Relaxed structures from a DFT study of interstitial H in amorphous InGaZnO4

They can include metastable forms and reference structures, such as a clean host or a free molecule. Learned potentials proposed many of the starting structures, and made any amorphous part.

A periodic cell (Ga24HIn24O96Zn24, charge +1), relaxed in r2SCAN:
169
Lattice="12.9229 0 0 0 12.9229 0 0 0 12.9229" pbc="T T T"
O 1.851 6.855 0.019
O 5.792 0.689 0.098
Ga 11.181 2.005 0.052
O 9.698 3.072 0.088
O 8.495 8.341 0.11
Ga 6.907 4.974 0.227
Ga 12.708 10.748 0.299
In 3.775 0.443 0.662
O 1.587 4.008 0.682
O 11.24 9.813 0.774
O 10.854 0.224 0.887
O 8.596 5.59 0.884
Ga 9.646 7.093 1
O 6.432 10.492 1.03
Ga 3.375 4.148 1.213
In 6.748 8.423 1.21
O 3.403 11.081 1.329
O 4.666 8.176 1.352
O 8.056 12.916 1.42
Ga 0.062 0.685 1.635
O 12.052 2.363 1.701
O 6.851 3.701 1.694
O 0.305 11.759 1.673
Zn 6.589 1.174 1.834
O 1.992 0.869 1.866
Ga 1.818 6.941 1.892
In 9.144 3.88 1.981
In 12.799 4.373 1.956
Ga 5.138 11.101 2.117
O 3.248 5.818 2.219
Ga 9.632 12.91 2.283
Zn 2.068 11.799 2.546
O 4.941 12.882 2.498
O 10.319 7.632 2.598
Zn 10.865 9.533 2.672
O 3.624 3.23 2.814
O 0.379 6.28 2.831
O 2.259 8.525 2.762
O 10.925 4.488 2.96
Ga 4.085 8.465 3.048
O 6.908 7.838 3.176
O 10.333 11.496 3.249
O 9.546 1.526 3.377
O 12.723 0.741 3.586
Ga 6.71 3.669 3.602
O 4.911 10.079 3.633
O 6.495 1.823 3.726
In 2.002 2.12 3.654
Zn 11.061 6.29 3.825
In 11.428 2.409 3.877
O 0.472 3.464 3.884
O 8.411 4.328 3.925
Zn 3.741 4.928 3.868
O 12.239 9.735 4.122
Zn 1.3 9.382 4.22
Zn 4.932 0.796 4.284
O 5.631 4.949 4.285
O 1.605 11.302 4.294
Ga 6.252 6.648 4.385
In 12.365 11.879 4.529
O 4.575 7.537 4.554
Zn 6.453 9.406 4.645
O 8.358 9.647 4.749
Zn 8.132 1.27 4.789
Zn 0.96 6.283 4.76
O 3.151 1.008 4.857
Zn 9.313 11.264 4.889
H 4.892 11.354 5.027
O 2.722 5.521 5.407
O 12.248 5.616 5.5
O 10.418 7.454 5.466
Zn 9.247 3.955 5.646
O 1.423 8.02 5.636
O 4.949 12.128 5.625
Ga 8.754 8.172 5.745
Zn 11.756 8.817 5.711
O 8.093 12.516 5.83
O 11.038 2.934 5.886
O 7.208 7.131 5.879
O 7.801 2.721 6.01
Zn 12.896 3.848 5.958
Zn 3.3 7.402 5.968
In 2.595 12.284 5.997
O 10.843 11.843 6.071
O 1.742 3.021 6.419
O 0.568 12.83 6.423
O 5.969 9.759 6.667
O 2.566 10.399 6.837
Zn 6.536 11.698 6.8
Ga 2.878 4.392 6.863
Zn 11.054 6.129 6.919
O 4.556 3.78 7.324
Zn 1.27 9.113 7.341
O 9.676 4.812 7.436
O 12.298 9.614 7.355
O 8.709 8.638 7.533
Zn 4.223 9.894 7.553
In 9.342 12.44 7.611
Ga 7.616 2.209 7.719
O 4.132 7.786 7.71
In 0.982 1.618 7.818
In 6.602 8.064 7.817
In 12.296 11.727 7.762
O 2.908 0.602 7.864
O 6.239 0.988 7.915
O 12.761 3.561 8.132
O 9.236 1.479 8.232
In 10.828 2.82 8.177
In 4.428 1.961 8.333
O 2.296 5.443 8.29
O 11.368 7.183 8.454
O 12.012 0.903 8.567
In 10.415 9.093 8.648
O 7.546 11.723 8.604
Zn 5.756 4.638 8.666
O 6.898 6.198 8.757
O 10.485 11.221 8.845
O 7.475 3.6 8.918
Ga 8.525 5.16 8.863
Ga 2.99 7.043 8.961
O 1.468 8.125 9.071
O 4.17 10.864 9.249
Zn 0.809 4.66 9.297
O 0.835 11.708 9.452
Ga 12.72 7.519 9.632
Ga 6.445 12.887 9.678
In 2.889 12.501 9.798
O 6.303 8.73 9.877
O 4.697 3.531 10.015
O 4.726 0.752 10.08
O 1.52 1.458 10.09
O 10.274 3.704 10.076
Zn 8.129 10.657 10.181
O 9.047 8.953 10.309
O 11.896 8.99 10.405
In 12.59 0.418 10.539
O 8.967 5.968 10.462
O 3.8 6.499 10.518
Ga 5.191 10.055 10.533
O 12.835 5.941 10.559
Zn 0.401 10.244 10.562
O 7.378 1.168 10.729
O 1.893 4.313 10.984
Ga 3.729 4.705 10.99
In 7.618 7.456 10.971
O 6.397 11.406 10.994
In 8.768 2.631 11.053
O 10.544 1.104 11.309
In 10.779 5.35 11.375
In 5.611 2.188 11.558
O 11.969 11.614 11.69
O 7.043 3.734 11.816
O 4.049 9.292 11.779
O 9.011 11.19 11.94
O 2.92 12.242 11.903
In 1.718 2.432 11.991
In 10.283 9.162 11.983
Ga 0.881 5.435 12.22
Ga 10.306 12.383 12.168
O 1.177 9.913 12.337
O 0.052 1.322 12.509
O 6.33 6.73 12.542
O 10.799 7.124 12.481
In 4.083 7.205 12.538
Ga 2.897 10.502 12.558
O 3.656 2.396 12.714
O 4.323 4.985 12.736
O 12.203 4.652 12.781
Zn 7.199 11.943 12.821

A periodic cell (Ga24HIn24O96Zn24, charge +1), relaxed in HSE06:
169
Lattice="12.9229 0 0 0 12.9229 0 0 0 12.9229" pbc="T T T"
O 1.839 6.852 0.027
O 5.782 0.704 0.102
Ga 11.177 1.988 0.066
O 9.678 3.022 0.133
O 8.488 8.349 0.106
Ga 6.937 4.989 0.221
Ga 12.726 10.745 0.278
In 3.773 0.446 0.652
O 1.568 4.014 0.68
O 11.261 9.808 0.749
O 8.646 5.592 0.836
O 10.861 0.211 0.893
Ga 9.662 7.112 0.98
O 6.418 10.478 1.031
Ga 3.349 4.174 1.216
In 6.744 8.421 1.211
O 4.671 8.151 1.344
O 3.399 11.077 1.327
O 8.064 12.886 1.426
Ga 0.063 0.678 1.638
O 0.323 11.762 1.64
O 12.058 2.354 1.7
O 6.875 3.766 1.698
Zn 6.589 1.118 1.847
O 1.994 0.868 1.868
Ga 1.804 6.94 1.894
In 9.153 3.916 1.977
In 12.795 4.361 1.958
Ga 5.124 11.086 2.115
O 3.231 5.825 2.23
Ga 9.64 12.894 2.285
Zn 2.063 11.804 2.546
O 4.933 12.867 2.491
O 10.341 7.633 2.574
Zn 10.881 9.54 2.655
O 3.606 3.245 2.804
O 0.38 6.263 2.838
O 2.261 8.518 2.759
O 10.933 4.478 2.958
Ga 4.084 8.449 3.035
O 6.915 7.819 3.158
O 10.321 11.47 3.239
O 9.562 1.479 3.402
O 12.693 0.712 3.574
In 2.015 2.12 3.636
Ga 6.725 3.669 3.589
O 4.915 10.058 3.622
O 6.49 1.826 3.711
Zn 11.085 6.292 3.81
In 11.427 2.388 3.871
O 0.469 3.427 3.874
O 8.432 4.293 3.922
Zn 3.759 4.935 3.87
O 12.245 9.745 4.124
Zn 1.303 9.387 4.214
Zn 4.926 0.785 4.28
O 5.651 4.945 4.281
O 1.598 11.311 4.299
Ga 6.257 6.646 4.375
O 4.576 7.522 4.537
In 12.366 11.875 4.546
Zn 6.444 9.385 4.661
Zn 8.129 1.271 4.789
Zn 0.966 6.281 4.776
O 8.346 9.651 4.768
O 3.138 1.004 4.85
Zn 9.311 11.264 4.882
H 4.888 11.351 5.032
O 2.727 5.505 5.416
O 12.254 5.614 5.509
O 10.421 7.461 5.459
O 1.437 8.026 5.631
O 4.951 12.126 5.62
Zn 9.259 3.921 5.656
Ga 8.759 8.175 5.743
Zn 11.755 8.829 5.712
O 8.099 12.513 5.836
O 11.041 2.918 5.876
O 7.198 7.164 5.862
O 7.794 2.713 6.015
Zn 12.876 3.83 5.955
Zn 3.31 7.389 5.964
In 2.579 12.297 6.003
O 10.848 11.844 6.069
O 0.563 12.834 6.442
O 1.715 3.022 6.452
O 5.966 9.757 6.693
O 2.571 10.425 6.843
Zn 6.544 11.691 6.799
Ga 2.86 4.384 6.874
Zn 11.043 6.132 6.916
O 4.526 3.76 7.341
Zn 1.275 9.124 7.33
O 12.304 9.635 7.35
O 9.681 4.802 7.453
O 8.721 8.625 7.532
Zn 4.212 9.89 7.576
In 9.345 12.453 7.598
Ga 7.617 2.215 7.725
O 4.105 7.792 7.714
In 0.973 1.614 7.836
In 6.623 8.075 7.824
In 12.292 11.735 7.77
O 2.904 0.613 7.879
O 6.239 1.005 7.932
O 9.246 1.486 8.207
In 10.821 2.826 8.214
O 12.741 3.546 8.158
In 4.428 1.954 8.346
O 2.287 5.443 8.296
O 11.374 7.209 8.436
O 12.015 0.898 8.589
In 10.416 9.1 8.645
O 7.558 11.75 8.606
Zn 5.743 4.628 8.657
O 6.882 6.193 8.699
Ga 8.496 5.174 8.846
O 10.473 11.22 8.817
O 7.467 3.61 8.905
Ga 2.974 7.045 8.962
O 1.457 8.128 9.066
Zn 0.797 4.664 9.299
O 4.167 10.86 9.274
O 0.841 11.719 9.452
Ga 12.712 7.529 9.627
Ga 6.455 12.902 9.685
In 2.895 12.503 9.803
O 6.316 8.717 9.887
O 4.687 3.536 10.031
O 4.731 0.753 10.082
O 1.52 1.456 10.102
O 10.266 3.697 10.121
Zn 8.154 10.684 10.175
O 9.056 8.97 10.308
O 8.955 5.986 10.437
O 11.896 9.003 10.393
In 12.603 0.421 10.548
O 3.774 6.501 10.522
Ga 5.209 10.051 10.537
Zn 0.417 10.241 10.547
O 12.819 5.952 10.553
O 7.377 1.193 10.73
O 1.872 4.317 10.993
Ga 3.706 4.708 10.992
In 7.642 7.48 10.996
O 6.413 11.406 10.987
In 8.766 2.636 11.101
O 10.551 1.102 11.325
In 10.774 5.372 11.357
In 5.606 2.193 11.561
O 11.983 11.624 11.684
O 7.04 3.729 11.83
O 4.07 9.293 11.787
O 9.035 11.194 11.938
O 2.943 12.238 11.901
In 1.712 2.439 11.99
In 10.291 9.177 11.97
Ga 0.862 5.444 12.224
Ga 10.327 12.383 12.171
O 1.195 9.921 12.319
O 10.781 7.147 12.442
O 0.054 1.335 12.506
O 6.341 6.725 12.538
In 4.079 7.202 12.532
Ga 2.913 10.502 12.553
O 3.64 2.387 12.704
O 4.285 4.999 12.734
O 12.18 4.694 12.794
Zn 7.209 11.918 12.827

A periodic cell (Ga24HIn24O96Zn24, net moment 1 μB), relaxed in r2SCAN:
169
Lattice="12.9229 0 0 0 12.9229 0 0 0 12.9229" pbc="T T T"
O 5.753 0.694 0.096
Ga 11.2 1.99 0.066
O 9.688 3.006 0.117
O 8.532 8.359 0.074
Ga 6.954 5.023 0.214
Ga 12.786 10.726 0.277
In 3.757 0.469 0.691
O 1.59 4.025 0.678
O 8.713 5.56 0.746
O 11.307 9.815 0.747
O 10.911 0.17 0.951
Ga 9.673 7.11 0.977
O 6.483 10.517 1.056
Ga 3.38 4.191 1.194
In 6.776 8.444 1.189
O 8.08 0.146 1.265
O 4.693 8.18 1.324
O 3.421 11.147 1.277
O 0.41 11.745 1.626
Ga 0.081 0.656 1.658
O 12.067 2.349 1.704
O 6.865 3.786 1.684
Zn 6.575 1.196 1.83
Ga 1.749 6.936 1.826
O 2.012 0.886 1.927
In 9.161 3.899 1.96
In 12.804 4.349 1.96
Ga 5.137 11.111 2.082
O 3.227 5.879 2.186
Ga 9.575 12.876 2.252
O 10.399 7.651 2.547
O 4.997 12.883 2.508
O 2.14 8.563 2.628
Zn 10.821 9.579 2.621
Zn 2.118 11.785 2.587
O 3.677 3.308 2.801
O 0.371 6.254 2.825
O 7.272 7.538 2.93
Ga 3.951 8.463 2.947
O 10.94 4.481 2.965
O 9.76 11.244 3.088
O 9.559 1.451 3.377
O 4.627 10.101 3.52
O 12.638 0.665 3.556
Ga 6.706 3.725 3.588
O 6.483 1.869 3.708
In 2.118 2.171 3.685
Zn 3.821 5.03 3.83
Zn 11.058 6.292 3.826
In 11.424 2.368 3.867
O 0.493 3.4 3.868
O 8.453 4.251 3.914
Zn 1.17 9.35 4.144
O 12.176 9.889 4.08
Ga 6.295 6.813 4.244
Zn 5.028 0.662 4.348
O 5.697 5.063 4.258
H 7.141 10.182 4.287
O 1.68 11.248 4.328
O 4.573 7.568 4.414
Zn 8.593 11.021 4.56
In 12.557 11.945 4.73
O 3.215 0.973 4.841
Zn 8.137 1.312 4.753
Zn 0.985 6.291 4.756
Zn 5.619 10.254 5.112
O 2.777 5.517 5.395
O 10.391 7.326 5.423
O 12.327 5.569 5.506
O 1.544 8.021 5.529
Zn 9.293 3.934 5.641
Zn 11.192 9.259 5.611
O 4.978 12.082 5.681
O 8.001 12.512 5.714
O 7.084 7.283 5.822
O 9.293 9.745 5.767
O 11.065 2.906 5.873
Zn 0.003 3.801 5.94
Zn 3.38 7.401 5.907
Ga 8.754 7.989 5.948
O 7.821 2.721 6.023
In 2.759 12.219 6.009
O 11.011 12.069 6.118
O 1.786 2.988 6.386
O 0.722 12.786 6.483
Ga 2.91 4.369 6.832
Zn 11.117 6.133 6.879
O 5.921 9.841 6.945
O 2.526 10.368 6.938
Zn 6.418 12.068 6.962
Zn 1.146 9.052 7.181
O 4.573 3.732 7.311
O 12.22 9.634 7.257
O 9.714 4.794 7.421
In 9.358 12.335 7.376
Ga 7.707 2.204 7.736
O 4.142 7.755 7.685
Zn 4.128 9.86 7.73
In 1.033 1.588 7.807
In 6.504 7.989 7.847
O 8.697 7.984 7.804
In 12.294 11.724 7.819
O 2.967 0.581 7.887
O 6.282 1.024 7.938
O 9.299 1.379 8.147
O 12.793 3.509 8.109
In 10.851 2.773 8.187
O 2.312 5.394 8.274
In 4.447 1.948 8.356
O 11.417 7.142 8.442
O 12.069 0.883 8.596
In 10.38 9 8.596
O 7.583 11.8 8.596
Zn 5.773 4.536 8.673
O 6.806 6.105 8.694
Ga 8.502 5.261 8.758
O 10.361 11.132 8.79
O 7.577 3.586 8.942
Ga 2.969 7.015 8.913
O 1.466 8.113 8.975
Zn 0.804 4.632 9.277
O 4.182 10.872 9.358
O 0.854 11.714 9.462
Ga 12.749 7.511 9.612
Ga 6.509 12.902 9.746
In 2.907 12.522 9.82
O 6.264 8.641 9.91
O 4.688 3.513 10.028
O 4.78 0.747 10.103
O 1.565 1.468 10.096
O 10.383 3.648 10.124
Zn 8.379 10.816 10.111
O 9.075 9.006 10.312
O 8.966 5.964 10.405
O 11.924 8.987 10.364
O 12.851 5.929 10.536
O 3.766 6.514 10.49
Zn 0.436 10.224 10.53
In 12.636 0.427 10.566
Ga 5.292 10.052 10.568
O 7.418 1.196 10.78
O 1.891 4.301 10.969
Ga 3.717 4.723 10.964
In 7.693 7.503 10.987
O 6.501 11.397 10.999
In 8.78 2.693 11.058
O 10.601 1.084 11.344
In 10.783 5.365 11.344
In 5.623 2.21 11.588
O 12.02 11.601 11.684
O 7.041 3.765 11.813
O 4.109 9.326 11.804
O 2.884 12.292 11.907
In 1.736 2.438 12
In 10.341 9.179 11.959
O 9.08 11.201 11.953
Ga 0.866 5.422 12.199
Ga 10.378 12.376 12.215
O 1.231 9.882 12.291
O 10.826 7.141 12.44
O 0.092 1.312 12.533
O 6.359 6.751 12.526
In 4.101 7.224 12.504
Ga 2.923 10.538 12.52
O 3.665 2.431 12.742
O 4.304 5.023 12.704
O 12.193 4.644 12.774
Zn 7.236 11.963 12.803
O 1.829 6.855 12.889

A periodic cell (Ga24HIn24O96Zn24, net moment 1 μB), relaxed in HSE06:
169
Lattice="12.9229 0 0 0 12.9229 0 0 0 12.9229" pbc="T T T"
O 5.769 0.735 0.111
Ga 11.198 1.959 0.062
O 9.702 2.996 0.129
O 8.525 8.339 0.086
Ga 6.983 5 0.218
Ga 12.745 10.77 0.256
In 3.771 0.482 0.679
O 1.573 4.02 0.68
O 11.293 9.815 0.718
O 8.711 5.567 0.8
O 10.858 0.186 0.869
Ga 9.686 7.109 0.983
O 6.438 10.468 1.018
Ga 3.352 4.197 1.213
In 6.777 8.412 1.194
O 3.408 11.125 1.294
O 8.051 0.01 1.398
O 4.735 8.057 1.351
O 0.373 11.771 1.617
Ga 0.097 0.679 1.671
O 12.066 2.332 1.702
O 6.899 3.769 1.684
Ga 1.742 6.935 1.848
O 2.011 0.901 1.919
Zn 6.583 1.165 1.855
In 9.172 3.891 1.97
In 12.8 4.336 1.951
Ga 5.132 11.102 2.07
O 3.193 5.861 2.22
Ga 9.63 12.881 2.253
O 4.97 12.868 2.499
O 10.389 7.646 2.565
Zn 10.909 9.56 2.615
Zn 2.101 11.818 2.562
O 2.207 8.529 2.666
O 3.657 3.301 2.806
O 0.352 6.251 2.83
O 10.948 4.464 2.953
Ga 4.017 8.396 2.965
O 7.228 7.747 3.065
O 10.199 11.396 3.165
O 9.566 1.453 3.389
O 4.767 10.018 3.481
O 12.637 0.667 3.575
Ga 6.725 3.717 3.581
O 6.483 1.865 3.72
In 2.098 2.178 3.679
Zn 3.834 5.011 3.846
Zn 11.117 6.293 3.788
H 7.977 9.098 3.846
In 11.424 2.368 3.868
O 0.479 3.406 3.866
O 8.46 4.257 3.913
O 12.257 9.771 4.105
O 5.721 5.084 4.2
Zn 1.305 9.374 4.175
Zn 5 0.673 4.341
Ga 6.317 6.822 4.329
O 1.656 11.287 4.304
O 4.591 7.573 4.497
In 12.457 11.872 4.621
O 8.31 9.567 4.654
O 3.185 0.994 4.845
Zn 8.129 1.288 4.768
Zn 0.991 6.269 4.757
Zn 9.264 11.282 4.824
Zn 5.315 10.235 5.223
O 2.764 5.509 5.399
O 12.259 5.631 5.485
O 10.378 7.484 5.466
Zn 9.267 3.927 5.65
O 1.494 8.009 5.574
Zn 11.67 8.893 5.68
O 4.982 12.126 5.689
Ga 8.698 8.145 5.782
O 8.111 12.508 5.831
O 11.051 2.914 5.869
Zn 12.882 3.837 5.93
O 7.175 7.135 5.922
O 7.811 2.709 6.022
Zn 3.353 7.38 5.955
O 10.84 11.767 6.041
In 2.708 12.26 6.001
O 1.743 3.014 6.393
O 0.623 12.769 6.429
Ga 2.889 4.369 6.846
O 2.634 10.35 6.797
Zn 11.046 6.143 6.89
Zn 6.471 12.01 6.939
O 5.888 9.869 6.973
O 4.561 3.77 7.333
Zn 1.274 9.088 7.259
O 12.319 9.623 7.32
O 9.687 4.814 7.435
O 8.684 8.762 7.502
In 9.37 12.433 7.587
Ga 7.653 2.223 7.731
O 4.12 7.759 7.727
In 1.003 1.602 7.785
In 6.594 8.086 7.849
Zn 4.112 9.846 7.837
In 12.321 11.717 7.776
O 2.93 0.61 7.884
O 6.268 1.009 7.945
O 12.767 3.538 8.11
O 9.268 1.471 8.206
In 10.844 2.815 8.189
In 4.445 1.966 8.348
O 2.294 5.406 8.276
O 11.351 7.213 8.42
O 12.043 0.896 8.544
In 10.416 9.107 8.628
Zn 5.766 4.651 8.662
O 7.591 11.801 8.664
O 6.917 6.22 8.756
O 10.506 11.22 8.817
O 7.478 3.62 8.901
Ga 8.533 5.166 8.858
Ga 2.96 7.005 8.947
O 1.453 8.1 9.015
Zn 0.802 4.637 9.286
O 0.851 11.728 9.442
O 4.063 10.845 9.452
Ga 12.707 7.518 9.599
In 2.88 12.565 9.843
Ga 6.486 12.919 9.757
O 6.309 8.741 9.925
O 4.705 3.548 10.029
O 4.758 0.771 10.091
O 1.526 1.478 10.09
O 10.273 3.702 10.087
Zn 8.154 10.666 10.181
O 9.066 8.956 10.289
O 8.992 5.986 10.441
O 11.908 8.997 10.372
In 12.608 0.437 10.524
O 12.818 5.94 10.526
O 3.771 6.501 10.512
Zn 0.42 10.244 10.525
Ga 5.221 10.058 10.627
O 7.397 1.211 10.776
O 1.874 4.312 10.982
Ga 3.706 4.707 10.988
In 7.647 7.461 10.976
O 6.423 11.418 11.027
In 8.796 2.645 11.106
O 10.57 1.096 11.299
In 10.785 5.366 11.365
In 5.619 2.228 11.583
O 11.999 11.627 11.655
O 7.068 3.751 11.817
O 4.082 9.299 11.868
O 9.046 11.18 11.93
O 2.904 12.3 11.928
In 1.716 2.44 11.994
In 10.312 9.156 11.954
Ga 10.339 12.372 12.14
Ga 0.855 5.436 12.2
O 1.202 9.927 12.292
O 0.067 1.325 12.502
O 6.369 6.714 12.524
O 10.829 7.143 12.454
In 4.082 7.198 12.524
Ga 2.898 10.546 12.537
O 3.644 2.421 12.713
O 4.276 5.017 12.727
O 12.19 4.661 12.776
Zn 7.234 11.931 12.841
O 1.816 6.853 12.914

A periodic cell (Ga24HIn24O96Zn24, charge -1), relaxed in r2SCAN:
169
Lattice="12.9229 0 0 0 12.9229 0 0 0 12.9229" pbc="T T T"
O 5.765 0.694 0.118
Ga 11.189 1.977 0.075
O 9.665 2.969 0.133
O 8.518 8.369 0.065
Ga 6.972 5.05 0.22
Ga 12.788 10.726 0.282
O 8.779 5.539 0.649
In 3.77 0.458 0.705
O 1.578 4.016 0.673
O 11.308 9.817 0.751
O 10.914 0.166 0.959
Ga 9.658 7.125 0.975
O 6.447 10.492 1.067
Ga 3.367 4.194 1.197
In 6.751 8.426 1.19
O 8.097 0.082 1.292
O 4.659 8.189 1.314
O 3.419 11.152 1.276
O 0.414 11.75 1.625
Ga 0.088 0.661 1.66
O 12.064 2.351 1.704
O 6.881 3.845 1.695
Ga 1.724 6.936 1.823
O 2.018 0.891 1.927
Zn 6.592 1.117 1.864
In 9.159 3.917 1.954
In 12.799 4.349 1.963
Ga 5.116 11.068 2.134
O 3.198 5.872 2.184
Ga 9.598 12.846 2.287
O 10.378 7.668 2.542
O 5 12.853 2.529
O 2.112 8.557 2.621
Zn 10.826 9.597 2.636
Zn 2.12 11.781 2.589
O 3.676 3.314 2.801
O 0.351 6.255 2.831
O 7.248 7.277 2.769
Ga 3.924 8.448 2.949
O 10.937 4.491 2.963
O 9.864 11.272 3.174
O 9.561 1.45 3.381
O 12.649 0.673 3.557
Ga 6.716 3.716 3.593
O 4.544 10.075 3.557
O 6.499 1.859 3.701
In 2.119 2.175 3.689
Zn 3.841 5.05 3.829
Zn 11.055 6.309 3.814
In 11.421 2.366 3.868
O 0.491 3.401 3.866
O 8.464 4.24 3.917
O 12.203 9.87 4.09
H 7.092 10.389 4.053
Ga 6.313 6.771 4.203
Zn 1.19 9.357 4.159
O 5.704 5.018 4.324
O 1.67 11.262 4.327
Zn 5.04 0.665 4.365
O 4.563 7.476 4.357
Zn 8.548 10.999 4.562
In 12.535 11.939 4.713
O 3.221 0.983 4.841
Zn 8.15 1.302 4.77
Zn 0.99 6.299 4.763
Zn 5.738 10.316 5.057
O 2.774 5.509 5.395
O 10.385 7.33 5.411
O 12.337 5.576 5.517
O 1.574 8.02 5.532
Zn 9.297 3.928 5.644
Zn 11.197 9.28 5.617
O 7.086 7.364 5.749
O 4.991 12.104 5.695
O 9.318 9.783 5.839
O 8.02 12.53 5.757
O 11.068 2.906 5.874
Zn 12.922 3.805 5.941
Zn 3.413 7.397 5.892
Ga 8.766 8.028 5.949
O 7.822 2.723 6.032
In 2.767 12.217 5.998
O 11.039 12.1 6.137
O 1.777 2.988 6.385
O 0.733 12.796 6.479
Ga 2.908 4.363 6.829
Zn 11.107 6.145 6.869
O 5.934 9.853 6.934
O 2.518 10.385 6.947
Zn 6.433 12.043 6.976
Zn 1.161 9.056 7.181
O 4.565 3.719 7.314
O 12.236 9.635 7.269
O 9.719 4.796 7.422
In 9.373 12.331 7.379
Ga 7.713 2.203 7.744
O 4.145 7.749 7.673
Zn 4.145 9.889 7.697
In 1.034 1.583 7.803
O 8.695 7.936 7.806
In 6.495 8.007 7.819
In 12.316 11.725 7.816
O 2.97 0.583 7.896
O 6.288 1.027 7.962
O 12.79 3.508 8.114
O 9.306 1.384 8.166
In 10.85 2.779 8.203
O 2.314 5.385 8.278
In 4.451 1.941 8.368
O 11.412 7.148 8.436
O 12.074 0.886 8.604
O 6.783 6.103 8.624
In 10.373 9.007 8.574
O 7.592 11.807 8.62
Zn 5.77 4.526 8.665
Ga 8.487 5.296 8.726
O 10.373 11.134 8.798
O 7.585 3.6 8.943
Ga 2.972 7.015 8.899
O 1.465 8.104 8.975
Zn 0.797 4.636 9.278
O 4.186 10.878 9.359
O 0.858 11.715 9.473
Ga 12.744 7.51 9.608
In 2.912 12.517 9.823
Ga 6.512 12.905 9.762
O 6.267 8.64 9.903
O 4.688 3.515 10.033
O 4.782 0.75 10.123
O 1.567 1.465 10.103
Zn 8.387 10.822 10.115
O 10.393 3.651 10.152
O 9.083 9.012 10.303
O 8.946 5.975 10.386
O 11.928 8.988 10.363
O 12.837 5.927 10.534
O 3.757 6.515 10.485
Zn 0.438 10.22 10.531
In 12.635 0.425 10.571
Ga 5.292 10.052 10.56
O 7.415 1.206 10.793
O 1.88 4.296 10.97
Ga 3.706 4.725 10.958
In 7.695 7.524 10.99
O 6.501 11.393 11.016
In 8.77 2.711 11.06
O 10.602 1.075 11.348
In 10.752 5.379 11.364
In 5.623 2.213 11.609
O 12.019 11.597 11.689
O 7.033 3.776 11.825
O 4.102 9.323 11.792
O 2.886 12.296 11.912
In 1.742 2.428 12.004
In 10.346 9.191 11.954
O 9.086 11.192 11.958
Ga 0.848 5.417 12.195
Ga 10.378 12.373 12.228
O 1.235 9.884 12.293
O 10.826 7.164 12.438
O 0.092 1.309 12.539
O 6.352 6.754 12.513
In 4.085 7.225 12.499
Ga 2.929 10.54 12.52
O 3.668 2.424 12.75
O 4.278 5.029 12.701
O 12.174 4.658 12.785
Zn 7.232 11.925 12.828
O 1.806 6.851 12.886
